Relaxed structures from a DFT study of Sn on Ga's site in free-standing monolayer GaS

They can include metastable forms and reference structures, such as a clean host or a free molecule. Learned potentials proposed many of the starting structures, and made any amorphous part.

A slab (Ga71S72Sn, charge -1), relaxed in HSE06:
144
Lattice="21.5908 0 0 -10.7954 18.6982 0 0 0 21" pbc="T T F"
S -8.782 17.535 7.84
S 0.011 2.091 8.248
S 3.59 2.093 8.242
S 7.217 2.081 8.22
S 5.405 5.198 8.219
S 9.015 5.19 8.24
S 3.595 8.32 8.225
S 7.202 8.307 8.228
S 10.809 8.296 8.24
S -5.385 11.402 8.24
S 5.389 11.427 8.226
S 8.996 11.418 8.221
S 12.602 11.408 8.221
S -7.167 14.497 8.197
S -3.575 14.53 8.216
S 10.776 14.543 8.245
S -5.342 17.656 8.196
S -1.771 17.66 8.24
S 10.825 2.075 8.266
S 14.434 2.07 8.317
S -1.789 5.158 8.338
S 1.797 5.205 8.277
S 12.621 5.179 8.276
S 16.22 5.162 8.316
S -3.589 8.287 8.279
S -0.003 8.304 8.268
S 14.411 8.286 8.266
S -1.794 11.417 8.252
S 1.797 11.429 8.25
S 0.011 14.544 8.252
S 3.604 14.55 8.27
S 7.19 14.543 8.282
S 8.999 17.647 8.26
S 1.825 17.663 8.28
S 5.437 17.669 8.341
S 18.042 2.047 8.426
Ga -10.509 18.546 9.118
Ga -8.965 15.636 9.189
Ga -7.228 18.643 9.188
Ga 7.213 0.001 9.29
Ga 1.779 3.108 9.34
Ga 5.406 3.114 9.282
Ga 9.007 3.111 9.306
Ga 3.609 6.242 9.297
Ga 7.203 6.227 9.292
Ga 10.811 6.224 9.316
Ga -5.386 9.34 9.328
Ga -1.796 9.345 9.333
Ga 1.801 9.348 9.313
Ga 9.004 9.347 9.293
Ga 12.605 9.342 9.306
Ga 5.398 9.35 9.289
Ga -7.19 12.451 9.29
Ga -3.597 12.464 9.302
Ga 0 12.466 9.316
Ga 3.602 12.466 9.314
Ga 7.195 12.453 9.299
Ga 10.802 12.459 9.284
Ga -5.387 15.576 9.257
Ga -1.796 15.581 9.303
Ga 1.805 15.582 9.334
Ga 8.996 15.606 9.349
Ga 0.015 18.692 9.328
Ga 12.621 3.104 9.351
Ga 16.225 3.098 9.421
Ga -3.575 6.216 9.375
Ga 0 6.229 9.359
Ga 14.418 6.216 9.351
Ga 5.402 15.585 9.362
Ga 3.626 18.686 9.376
Ga -1.72 3.057 9.468
Ga 7.291 18.659 9.475
Ga 7.155 0.007 11.746
Sn 21.139 0.259 11.667
Ga 5.402 3.119 11.737
Ga 5.397 9.349 11.749
Ga 10.795 12.46 11.739
Ga 14.367 12.497 11.747
Ga -5.431 15.601 11.715
Ga -9.059 15.706 11.671
Ga -7.339 18.688 11.669
Ga 8.995 3.111 11.768
Ga 12.607 3.107 11.812
Ga 1.797 3.185 11.816
Ga 7.202 6.228 11.753
Ga 10.804 6.227 11.776
Ga 14.408 6.227 11.812
Ga -3.594 6.26 11.834
Ga 0.003 6.264 11.821
Ga 3.624 6.274 11.752
Ga 9.002 9.347 11.754
Ga -5.406 9.375 11.788
Ga -1.807 9.369 11.794
Ga 1.8 9.36 11.775
Ga 12.599 9.353 11.768
Ga 7.173 12.422 11.754
Ga -3.619 12.486 11.764
Ga -0.015 12.474 11.776
Ga 3.589 12.459 11.776
Ga -1.828 15.589 11.764
Ga 1.779 15.579 11.795
Ga 5.372 15.563 11.825
Ga 8.935 15.551 11.825
Ga -0.027 18.692 11.788
Ga 3.578 18.68 11.836
Ga -1.725 3.146 11.94
Ga 16.22 3.1 11.878
Ga 7.212 18.617 11.946
S -7.257 14.601 12.75
S -5.479 17.682 12.749
S 3.611 2.062 12.764
S 7.19 2.08 12.822
S 5.407 5.196 12.816
S 8.997 5.192 12.829
S 1.855 5.282 12.849
S 3.613 8.336 12.835
S 7.2 8.308 12.813
S 10.797 8.31 12.83
S 1.785 11.434 12.84
S 5.382 11.4 12.836
S 8.999 11.417 12.817
S 12.589 11.431 12.823
S -5.424 11.465 12.831
S -1.82 11.454 12.843
S -0.034 14.548 12.843
S 10.816 14.538 12.768
S -3.639 14.566 12.816
S -9.139 17.74 12.784
S -1.847 17.663 12.831
S 10.784 2.075 12.851
S 14.385 2.067 12.906
S 18.021 2.062 12.937
S 12.593 5.195 12.864
S 16.198 5.207 12.906
S -1.802 5.289 12.931
S 14.391 8.322 12.851
S -3.613 8.357 12.872
S 0.003 8.355 12.863
S 7.147 14.449 12.853
S 3.561 14.517 12.865
S 1.751 17.649 12.872
S 5.312 17.615 12.935
S 0.116 2.375 13.145
S 8.792 17.407 13.16

A slab (Ga71S72Sn, charge +1), relaxed in rev-vdW-DF2:
144
Lattice="21.6599 0 0 -10.83 18.7581 0 0 0 21" pbc="T T F"
S 0 2.145 8.14
S -8.972 17.685 8.14
S 8.973 17.685 8.14
S 3.619 2.089 8.172
S 7.225 2.086 8.174
S 10.83 2.085 8.174
S 14.435 2.086 8.174
S 18.042 2.089 8.177
S -1.81 5.217 8.179
S 1.809 5.216 8.179
S 5.419 5.213 8.174
S 9.027 5.211 8.173
S 12.633 5.212 8.174
S 16.241 5.214 8.174
S -3.611 8.339 8.174
S 0 8.338 8.175
S 3.611 8.339 8.172
S 7.221 8.336 8.174
S 10.83 8.335 8.174
S 14.439 8.337 8.175
S -5.413 11.461 8.175
S -1.805 11.463 8.176
S 1.805 11.463 8.174
S 5.414 11.461 8.173
S 9.025 11.459 8.175
S 12.636 11.458 8.176
S -7.216 14.582 8.179
S -3.609 14.589 8.176
S 0 14.589 8.175
S 3.61 14.589 8.175
S 7.217 14.583 8.18
S 10.831 14.58 8.175
S -5.407 17.715 8.18
S -1.802 17.715 8.173
S 1.802 17.716 8.173
S 5.407 17.716 8.178
Ga 0 0 8.942
Ga 3.644 0.016 9.264
Ga 7.237 0.005 9.268
Ga 10.83 0.003 9.268
Ga 14.423 0.006 9.268
Ga 18.015 0.015 9.265
Ga 1.837 3.147 9.265
Ga 5.435 3.137 9.268
Ga 9.031 3.132 9.268
Ga 12.628 3.131 9.268
Ga 16.223 3.139 9.269
Ga 19.824 3.149 9.267
Ga -0.001 6.263 9.269
Ga 3.623 6.264 9.267
Ga 7.228 6.255 9.268
Ga 10.83 6.253 9.268
Ga 14.432 6.256 9.268
Ga 18.036 6.264 9.269
Ga -1.806 9.381 9.268
Ga 1.807 9.381 9.267
Ga 5.418 9.377 9.267
Ga 9.026 9.371 9.269
Ga 12.634 9.371 9.269
Ga 16.242 9.378 9.268
Ga -3.608 12.502 9.269
Ga 0 12.505 9.268
Ga 3.609 12.502 9.267
Ga 7.217 12.488 9.269
Ga 10.83 12.482 9.27
Ga 14.443 12.488 9.269
Ga -5.405 15.625 9.27
Ga -1.802 15.632 9.269
Ga 1.802 15.632 9.268
Ga 5.406 15.627 9.269
Ga 9.022 15.594 9.266
Ga 12.639 15.593 9.266
Sn 0 -0.001 11.644
Ga 3.667 0.015 11.726
Ga 7.243 0.006 11.728
Ga 10.83 0.003 11.729
Ga 14.418 0.006 11.729
Ga 17.993 0.012 11.727
Ga 5.436 3.138 11.73
Ga 9.031 3.132 11.729
Ga 12.628 3.132 11.729
Ga 16.222 3.14 11.73
Ga 1.845 3.166 11.727
Ga 19.817 3.168 11.729
Ga 0 6.268 11.727
Ga 3.627 6.268 11.727
Ga 7.228 6.255 11.729
Ga 10.83 6.253 11.729
Ga 14.432 6.256 11.73
Ga 18.033 6.268 11.729
Ga -1.806 9.383 11.729
Ga 1.808 9.382 11.727
Ga 5.418 9.377 11.728
Ga 9.027 9.37 11.73
Ga 12.633 9.37 11.73
Ga 16.242 9.377 11.729
Ga -3.607 12.502 11.73
Ga 0.001 12.505 11.728
Ga 3.608 12.501 11.728
Ga 7.215 12.483 11.729
Ga 10.83 12.481 11.732
Ga 14.446 12.483 11.73
Ga -5.402 15.623 11.728
Ga -1.801 15.631 11.729
Ga 1.801 15.631 11.728
Ga 5.402 15.624 11.727
Ga 9.009 15.576 11.728
Ga 12.652 15.575 11.727
S 3.617 2.088 12.823
S 7.225 2.086 12.824
S 10.829 2.085 12.823
S 14.434 2.086 12.824
S 18.043 2.088 12.82
S -1.811 5.226 12.823
S 1.812 5.225 12.82
S 5.419 5.214 12.823
S 9.027 5.212 12.824
S 12.633 5.212 12.824
S 16.24 5.215 12.825
S -3.611 8.341 12.825
S 0.001 8.34 12.822
S 3.612 8.341 12.824
S 7.22 8.336 12.823
S 10.83 8.335 12.825
S 14.439 8.337 12.824
S -5.412 11.459 12.825
S -1.804 11.463 12.823
S 1.805 11.463 12.821
S 5.412 11.459 12.824
S 9.024 11.457 12.825
S 12.636 11.457 12.826
S -7.21 14.576 12.824
S -3.607 14.588 12.824
S 0 14.589 12.822
S 3.608 14.587 12.822
S 7.21 14.576 12.822
S 10.83 14.582 12.823
S -5.398 17.714 12.821
S -1.8 17.715 12.825
S 1.8 17.715 12.824
S 5.398 17.714 12.823
S 0.001 2.162 12.86
S -8.956 17.676 12.858
S 8.957 17.677 12.86

A slab (Ga71S72Sn, net moment 1 μB), relaxed in rev-vdW-DF2:
144
Lattice="21.6599 0 0 -10.83 18.7581 0 0 0 21" pbc="T T F"
S -8.875 17.629 7.939
S 0.003 2.128 8.154
S 3.607 2.099 8.183
S 7.233 2.088 8.172
S 10.848 2.083 8.199
S 14.463 2.081 8.228
S 1.805 5.218 8.212
S 5.421 5.215 8.173
S 9.037 5.209 8.184
S 12.65 5.202 8.204
S 16.259 5.192 8.228
S -3.604 8.323 8.206
S -0.002 8.333 8.202
S 3.608 8.342 8.177
S 7.223 8.335 8.178
S 10.837 8.328 8.184
S 14.45 8.322 8.199
S -5.406 11.447 8.182
S -1.802 11.457 8.192
S 1.804 11.464 8.192
S 5.41 11.462 8.178
S 9.024 11.455 8.173
S 12.638 11.45 8.173
S -7.201 14.558 8.157
S -3.596 14.582 8.17
S 0.007 14.59 8.192
S 3.613 14.593 8.202
S 7.215 14.586 8.213
S 10.815 14.585 8.184
S -5.378 17.715 8.157
S -1.786 17.717 8.182
S 1.821 17.718 8.206
S 8.991 17.692 8.156
S 18.077 2.068 8.295
S -1.8 5.188 8.253
S 5.439 17.723 8.254
Ga -10.695 18.682 8.993
Ga -9.005 15.64 9.204
Ga -5.405 15.626 9.246
Ga -7.217 18.736 9.204
Ga 7.238 0.003 9.265
Ga 10.839 -0.002 9.288
Ga 1.802 3.127 9.295
Ga 5.429 3.131 9.263
Ga 9.034 3.126 9.276
Ga 12.648 3.122 9.303
Ga 16.254 3.121 9.344
Ga -3.605 6.249 9.318
Ga 10.839 6.247 9.283
Ga 14.45 6.244 9.303
Ga 0.003 6.258 9.31
Ga 3.624 6.263 9.274
Ga 7.227 6.251 9.27
Ga -5.409 9.372 9.288
Ga -1.804 9.377 9.293
Ga 1.807 9.379 9.282
Ga 5.416 9.379 9.268
Ga 9.03 9.373 9.27
Ga 12.64 9.371 9.277
Ga -3.609 12.503 9.274
Ga 0 12.506 9.283
Ga 3.611 12.504 9.282
Ga 7.218 12.489 9.274
Ga 10.833 12.491 9.264
Ga 14.446 12.488 9.265
Ga -1.802 15.632 9.274
Ga 1.807 15.632 9.293
Ga 5.412 15.627 9.311
Ga 9.023 15.634 9.297
Ga 3.617 18.756 9.318
Ga -1.768 3.1 9.371
Ga 7.263 18.739 9.372
Ga 3.564 0.005 11.674
Ga 7.206 0.008 11.723
Ga 10.813 -0.001 11.748
Sn 21.41 0.141 11.692
Ga 5.426 3.135 11.721
Ga 9.027 3.127 11.737
Ga 10.835 6.25 11.742
Ga 3.632 6.285 11.73
Ga 7.227 6.252 11.73
Ga -5.422 9.394 11.748
Ga 1.806 9.388 11.743
Ga 5.415 9.379 11.728
Ga 9.029 9.373 11.73
Ga 12.636 9.377 11.737
Ga -3.622 12.516 11.734
Ga -0.01 12.511 11.742
Ga 3.603 12.5 11.743
Ga 7.203 12.47 11.731
Ga 10.828 12.491 11.721
Ga 14.426 12.513 11.723
Ga -5.429 15.64 11.703
Ga -1.82 15.637 11.734
Ga 12.607 15.668 11.674
Ga 12.639 3.124 11.763
Ga 16.253 3.122 11.801
Ga -1.774 3.17 11.844
Ga 1.815 3.183 11.767
Ga 14.444 6.25 11.763
Ga -3.621 6.279 11.775
Ga 0.004 6.282 11.769
Ga -1.811 9.393 11.753
Ga 1.79 15.63 11.754
Ga 5.391 15.613 11.769
Ga 8.98 15.594 11.769
Ga 7.199 18.709 11.846
Ga 3.582 18.754 11.775
S 3.619 2.079 12.791
S 7.217 2.087 12.823
S 10.823 2.083 12.84
S 5.422 5.214 12.822
S 9.026 5.21 12.828
S 12.633 5.212 12.849
S 1.84 5.267 12.839
S 7.222 8.336 12.819
S 10.831 8.336 12.829
S 14.438 8.343 12.84
S 0.001 8.366 12.85
S 3.619 8.354 12.833
S 5.404 11.447 12.833
S -5.431 11.485 12.828
S -1.819 11.48 12.835
S 1.796 11.469 12.834
S 9.026 11.455 12.822
S 12.632 11.464 12.823
S 7.188 14.53 12.84
S -7.251 14.618 12.779
S -3.634 14.604 12.818
S -0.021 14.593 12.835
S 10.839 14.583 12.792
S -9.071 17.741 12.802
S -5.456 17.729 12.779
S -1.832 17.719 12.828
S 14.434 2.08 12.873
S 18.069 2.074 12.888
S 16.246 5.218 12.873
S -1.813 5.276 12.882
S -3.621 8.368 12.854
S 3.586 14.574 12.85
S 1.773 17.71 12.854
S 5.354 17.69 12.883
S 0.064 2.314 13.057
S 8.857 17.544 13.061

A slab (Ga71S72Sn, charge -1), relaxed in r2SCAN+rVV10:
144
Lattice="21.4627 0 0 -10.7314 18.5873 0 0 0 21" pbc="T T F"
S -0.019 2.241 7.719
S -8.802 17.452 7.724
S 3.58 2.067 7.93
S 7.177 2.068 7.945
S 1.807 5.225 7.933
S 5.38 5.182 7.945
S -5.303 17.539 7.933
S 10.755 2.065 7.997
S 14.332 2.06 8.035
S 16.101 5.143 8.029
S -1.808 5.181 8.001
S 8.959 5.173 7.982
S 12.531 5.162 8.013
S -3.584 8.264 8.003
S -0.001 8.285 7.977
S 3.593 8.297 7.972
S 7.166 8.282 7.998
S 10.735 8.272 8.014
S 14.307 8.261 8.022
S -5.367 11.352 8.003
S -1.784 11.362 7.997
S 1.804 11.378 8.007
S 5.385 11.396 8.021
S 8.95 11.383 8.036
S 12.504 11.374 8.03
S -7.148 14.431 8.003
S -3.557 14.444 7.978
S 0.024 14.46 8.007
S -1.749 17.55 7.971
S 1.83 17.552 8.02
S 17.894 1.998 8.143
S 3.613 14.477 8.055
S 10.678 14.499 8.146
S 9.049 17.617 8.138
S 7.208 14.522 8.172
S 5.448 17.569 8.173
Ga 0.35 0.205 8.877
Ga 1.746 3.111 8.947
Ga -7.163 18.544 8.949
Ga 7.18 -0.001 9.025
Ga -1.733 3.089 9.047
Ga 5.369 3.1 8.999
Ga 8.95 3.099 9.045
Ga 0.008 6.208 9.034
Ga 3.589 6.218 9.025
Ga 7.159 6.202 9.045
Ga -5.351 15.49 9.036
Ga 14.334 0.004 9.134
Ga 12.538 3.093 9.089
Ga 16.109 3.085 9.139
Ga -3.581 6.201 9.088
Ga 10.738 6.2 9.075
Ga 14.317 6.189 9.094
Ga -5.363 9.295 9.086
Ga -1.788 9.295 9.068
Ga 1.795 9.302 9.057
Ga 5.374 9.318 9.067
Ga 8.947 9.313 9.09
Ga 12.519 9.305 9.094
Ga -7.151 12.386 9.089
Ga -3.575 12.391 9.068
Ga 0.006 12.395 9.075
Ga 3.59 12.406 9.104
Ga 7.171 12.413 9.135
Ga 10.726 12.409 9.142
Ga -8.923 15.543 9.051
Ga -1.778 15.49 9.057
Ga 1.807 15.494 9.103
Ga 0.025 18.582 9.066
Ga 5.378 15.497 9.208
Ga 8.971 15.624 9.319
Ga 7.284 18.546 9.318
Ga 1.745 3.069 11.389
Ga 5.361 3.095 11.432
Ga -7.195 18.563 11.391
Ga 7.148 0 11.459
Ga -1.764 3.084 11.503
Ga 8.935 3.097 11.482
Ga 12.524 3.095 11.527
Ga 0.008 6.191 11.471
Ga 3.573 6.188 11.459
Ga 7.149 6.19 11.482
Ga 10.731 6.196 11.511
Ga 14.314 6.19 11.531
Ga 17.879 6.194 11.521
Ga -5.364 9.294 11.523
Ga -1.792 9.287 11.505
Ga 1.782 9.281 11.495
Ga 5.35 9.278 11.503
Ga 8.942 9.299 11.528
Ga 12.517 9.302 11.532
Ga -3.584 12.391 11.505
Ga -0.011 12.384 11.511
Ga 3.562 12.377 11.542
Ga 14.305 12.386 11.522
Ga -8.939 15.517 11.507
Ga -5.364 15.497 11.473
Ga -1.802 15.49 11.495
Ga 1.769 15.483 11.542
Sn 10.496 18.441 11.453
Ga -0.021 18.581 11.502
Ga 16.102 3.076 11.571
Ga 7.123 12.353 11.562
Ga 10.715 12.408 11.573
Ga 5.326 15.466 11.641
Ga 3.527 18.58 11.561
Ga 8.847 15.59 11.802
Ga 7.19 18.456 11.8
S 3.557 2.054 12.445
S 7.137 2.067 12.533
S 1.798 5.147 12.51
S 5.358 5.147 12.534
S -5.371 17.57 12.511
S 0.03 2.123 12.608
S 10.712 2.065 12.571
S 14.287 2.068 12.634
S 17.912 2.081 12.628
S -1.779 5.17 12.556
S 8.934 5.158 12.564
S 12.512 5.165 12.595
S 16.098 5.167 12.616
S -0.003 8.249 12.566
S 3.565 8.235 12.563
S 7.144 8.245 12.572
S -3.575 8.262 12.593
S 10.729 8.254 12.596
S 14.309 8.261 12.597
S 1.763 11.334 12.588
S 5.328 11.306 12.616
S 8.935 11.34 12.636
S -5.362 11.358 12.594
S -1.799 11.352 12.58
S 12.524 11.358 12.618
S -0.033 14.447 12.587
S -7.141 14.46 12.559
S -3.587 14.459 12.567
S 10.758 14.474 12.63
S -8.867 17.55 12.613
S 1.724 17.548 12.615
S -1.815 17.557 12.563
S 7.068 14.342 12.697
S 3.51 14.418 12.653
S 5.222 17.538 12.695
S 8.482 17.292 13.281

A slab (Ga71S72Sn, charge -1), relaxed in rev-vdW-DF2:
144
Lattice="21.6599 0 0 -10.83 18.7581 0 0 0 21" pbc="T T F"
S -8.776 17.569 7.779
S 0.003 2.104 8.226
S 3.595 2.102 8.222
S 7.239 2.088 8.201
S 5.421 5.215 8.202
S 9.042 5.208 8.223
S 3.607 8.347 8.21
S 7.224 8.335 8.213
S 10.841 8.324 8.225
S -5.399 11.434 8.22
S 12.641 11.445 8.204
S -1.797 11.452 8.235
S 1.805 11.465 8.235
S 5.407 11.465 8.213
S 9.024 11.457 8.206
S -7.181 14.532 8.17
S -3.579 14.572 8.195
S 0.016 14.59 8.235
S 10.805 14.593 8.229
S -5.345 17.71 8.167
S -1.77 17.716 8.22
S 9.024 17.708 8.247
S 10.859 2.082 8.25
S 14.479 2.078 8.302
S -1.798 5.174 8.328
S 1.802 5.22 8.263
S 12.659 5.197 8.26
S 16.269 5.179 8.301
S -3.601 8.313 8.262
S -0.003 8.33 8.252
S 14.456 8.313 8.251
S 3.618 14.597 8.256
S 7.215 14.592 8.274
S 1.833 17.72 8.264
S 5.455 17.728 8.334
S 18.098 2.054 8.416
Ga -10.506 18.591 9.146
Ga -8.984 15.689 9.172
Ga -7.25 18.692 9.168
Ga 7.241 0 9.294
Ga 1.772 3.114 9.348
Ga 5.419 3.121 9.287
Ga 9.033 3.122 9.314
Ga 7.223 6.247 9.301
Ga 10.843 6.245 9.326
Ga 3.62 6.261 9.307
Ga -5.402 9.369 9.337
Ga -1.802 9.373 9.342
Ga 1.807 9.377 9.323
Ga 5.414 9.381 9.3
Ga 9.031 9.379 9.303
Ga 12.643 9.374 9.316
Ga -7.21 12.486 9.296
Ga -3.606 12.501 9.309
Ga 0.001 12.505 9.325
Ga 3.614 12.506 9.325
Ga 7.219 12.494 9.312
Ga 10.836 12.504 9.293
Ga -5.399 15.623 9.254
Ga -1.799 15.631 9.309
Ga 1.813 15.633 9.344
Ga 0.016 18.752 9.337
Ga 12.66 3.116 9.362
Ga 16.275 3.109 9.432
Ga -3.591 6.239 9.386
Ga 14.461 6.236 9.362
Ga 0 6.25 9.369
Ga 5.419 15.634 9.376
Ga 9.024 15.669 9.362
Ga 3.635 18.748 9.388
Ga -1.72 3.069 9.475
Ga 7.316 18.714 9.485
Ga 7.181 0.009 11.748
Sn 21.239 0.242 11.735
Ga 5.414 3.129 11.741
Ga 10.827 12.504 11.747
Ga -5.444 15.649 11.711
Ga -9.079 15.746 11.656
Ga -7.349 18.746 11.651
Ga 9.02 3.122 11.774
Ga 12.644 3.119 11.822
Ga 1.79 3.188 11.824
Ga 7.222 6.248 11.761
Ga 10.835 6.249 11.785
Ga 14.451 6.248 11.822
Ga -3.614 6.285 11.842
Ga 0.005 6.287 11.829
Ga 3.632 6.293 11.761
Ga -5.425 9.406 11.795
Ga -1.814 9.398 11.802
Ga 1.806 9.39 11.783
Ga 5.412 9.38 11.759
Ga 9.029 9.378 11.763
Ga 12.636 9.384 11.776
Ga -3.63 12.525 11.769
Ga -0.015 12.514 11.784
Ga 3.601 12.498 11.786
Ga 7.196 12.465 11.766
Ga 14.413 12.533 11.751
Ga -1.832 15.639 11.769
Ga 1.784 15.629 11.804
Ga 5.387 15.611 11.836
Ga 8.963 15.614 11.839
Ga 3.58 18.745 11.845
Ga -0.029 18.753 11.795
Ga 16.269 3.112 11.887
Ga -1.737 3.174 11.953
Ga 7.215 18.672 11.962
S 3.617 2.061 12.788
S 5.421 5.211 12.849
S 7.221 8.335 12.847
S -7.277 14.646 12.773
S -3.65 14.613 12.845
S 10.856 14.592 12.797
S -5.494 17.737 12.771
S -9.139 17.781 12.819
S 7.209 2.087 12.853
S 10.815 2.082 12.885
S 14.428 2.076 12.943
S 9.023 5.21 12.863
S 12.629 5.213 12.899
S 16.247 5.225 12.943
S 1.858 5.293 12.882
S 10.83 8.338 12.865
S 14.435 8.35 12.885
S -3.627 8.387 12.908
S 0.003 8.382 12.899
S 3.623 8.362 12.87
S 5.399 11.437 12.872
S -5.441 11.503 12.864
S -1.826 11.49 12.875
S 1.791 11.471 12.875
S 9.027 11.456 12.854
S 12.628 11.47 12.856
S 7.174 14.499 12.89
S -0.035 14.594 12.876
S 3.571 14.564 12.902
S -1.854 17.719 12.863
S 1.752 17.706 12.909
S 18.077 2.07 12.973
S -1.814 5.314 12.964
S 5.319 17.673 12.971
S 0.099 2.402 13.202
S 8.793 17.467 13.221
